Relaxed crystal structures

Ra2CuScO4 (P4/mmm), relaxed in HSE06:
{"group": "P4/mmm", "cell": {"a": 4.192, "c": 8}, "sites": [["Ra", "2g", 0, 0, 0.2633], ["Cu", "1c", 0.5, 0.5, 0], ["Sc", "1d", 0.5, 0.5, 0.5], ["O", "2e", 0, 0.5, 0.5], ["O", "2h", 0.5, 0.5, 0.2249]]}

ZnScGaO4 (R3m), relaxed in HSE06:
{"group": "R3m", "cell": {"a": 3.273, "c": 25.537}, "sites": [["Sc", "3a", 0, 0, 0], ["Ga", "3a", 0, 0, 0.218], ["Zn", "3a", 0, 0, 0.7831], ["O", "3a", 0, 0, 0.2946], ["O", "3a", 0, 0, 0.7062], ["O", "3a", 0, 0, 0.1408], ["O", "3a", 0, 0, 0.8853]]}

ScIn3O6 (R3), relaxed in HSE06:
{"group": "R3", "cell": {"a": 5.446, "c": 14.518}, "sites": [["Sc", "3a", 0, 0, 0.355], ["In", "3a", 0, 0, 0.1425], ["In", "3a", 0, 0, 0.6435], ["In", "3a", 0, 0, 0.8566], ["O", "9b", 0.2958, 0.0035, 0.2521], ["O", "9b", 0.7031, 0.0105, 0.7505]]}

Zn2ScGaO5 (R3m), relaxed in HSE06:
{"group": "R3m", "cell": {"a": 3.262, "c": 33.532}, "sites": [["Sc", "3a", 0, 0, 0], ["Ga", "3a", 0, 0, 0.1664], ["Zn", "3a", 0, 0, 0.4221], ["Zn", "3a", 0, 0, 0.5776], ["O", "3a", 0, 0, 0.3634], ["O", "3a", 0, 0, 0.1074], ["O", "3a", 0, 0, 0.4996], ["O", "3a", 0, 0, 0.2252], ["O", "3a", 0, 0, 0.6363]]}

TlScGa2O6 (Cm), relaxed in HSE06:
{"group": "Cm", "cell": {"a": 13.118, "b": 3.225, "c": 6.039, "beta": 101.82}, "sites": [["Ga", "2a", 0.088, 0, 0.79], ["Ga", "2a", 0.9062, 0, 0.207], ["Sc", "2a", 0.3497, 0, 0.6934], ["Tl", "2a", 0.653, 0, 0.315], ["O", "2a", 0.1627, 0, 0.0813], ["O", "2a", 0.8487, 0, 0.9027], ["O", "2a", 0.4795, 0, 0.249], ["O", "2a", 0.5141, 0, 0.7462], ["O", "2a", 0.8348, 0, 0.4429], ["O", "2a", 0.1771, 0, 0.5858]]}

ScSbO4 (I41md), relaxed in HSE06:
{"group": "I4_1md", "cell": {"a": 6.665, "c": 6.362}, "sites": [["Sc", "4a", 0, 0, 0], ["Sb", "4a", 0, 0, 0.5173], ["O", "8b", 0, 0.3062, 0.993], ["O", "8b", 0, 0.3075, 0.5242]]}

Cd2ScSbO6 (R3), relaxed in HSE06:
{"group": "R3", "cell": {"a": 5.442, "c": 14.914}, "sites": [["Cd", "3a", 0, 0, 0.365], ["Cd", "3a", 0, 0, 0.6324], ["Sc", "3a", 0, 0, 0.1522], ["Sb", "3a", 0, 0, 0.8444], ["O", "9b", 0.3305, 0.0466, 0.2439], ["O", "9b", 0.7019, 0.9816, 0.7605]]}

Cd2ScSbO6 (R3), relaxed in HSE06:
{"group": "R3", "cell": {"a": 5.535, "c": 14.314}, "sites": [["Cd", "3a", 0, 0, 0.139], ["Cd", "3a", 0, 0, 0.3643], ["Sc", "3a", 0, 0, 0.6446], ["Sb", "3a", 0, 0, 0.8523], ["O", "9b", 0.354, 0.0232, 0.2526], ["O", "9b", 0.7342, 0.0044, 0.7566]]}

Cd2ScSbO6 (R3), relaxed in HSE06:
{"group": "R3", "cell": {"a": 5.479, "c": 14.023}, "sites": [["Cd", "3a", 0, 0, 0.285], ["Cd", "3a", 0, 0, 0.7877], ["Sc", "3a", 0, 0, 0.0169], ["Sb", "3a", 0, 0, 0.5139], ["O", "9b", 0.0735, 0.3547, 0.0937], ["O", "9b", 0.6697, 0.9377, 0.5892]]}

Zn2ScSbO6 (R3), relaxed in HSE06:
{"group": "R3", "cell": {"a": 5.227, "c": 14.041}, "sites": [["Zn", "3a", 0, 0, 0.285], ["Zn", "3a", 0, 0, 0.7903], ["Sc", "3a", 0, 0, 0.0076], ["Sb", "3a", 0, 0, 0.5028], ["O", "9b", 0.043, 0.3637, 0.0798], ["O", "9b", 0.6615, 0.9663, 0.575]]}

Cd2ScAsO6 (R-3), relaxed in HSE06:
{"group": "R-3", "cell": {"a": 5.36, "c": 13.316}, "sites": [["Cd", "6c", 0, 0, 0.2533], ["Sc", "3a", 0, 0, 0], ["As", "3b", 0, 0, 0.5], ["O", "18f", 0.0274, 0.4235, 0.2459]]}

Cd2ScSbO6 (R-3), relaxed in HSE06:
{"group": "R-3", "cell": {"a": 5.499, "c": 13.837}, "sites": [["Cd", "6c", 0, 0, 0.2568], ["Sc", "3a", 0, 0, 0], ["Sb", "3b", 0, 0, 0.5], ["O", "18f", 0.0151, 0.4046, 0.2492]]}

Ba2ScSbO6 (Fm-3m), relaxed in HSE06:
{"group": "Fm-3m", "cell": {"a": 8.201}, "sites": [["Ba", "8c", 0.25, 0.25, 0.25], ["Sc", "4a", 0, 0, 0], ["Sb", "4b", 0.5, 0.5, 0.5], ["O", "24e", 0.2573, 0, 0]]}
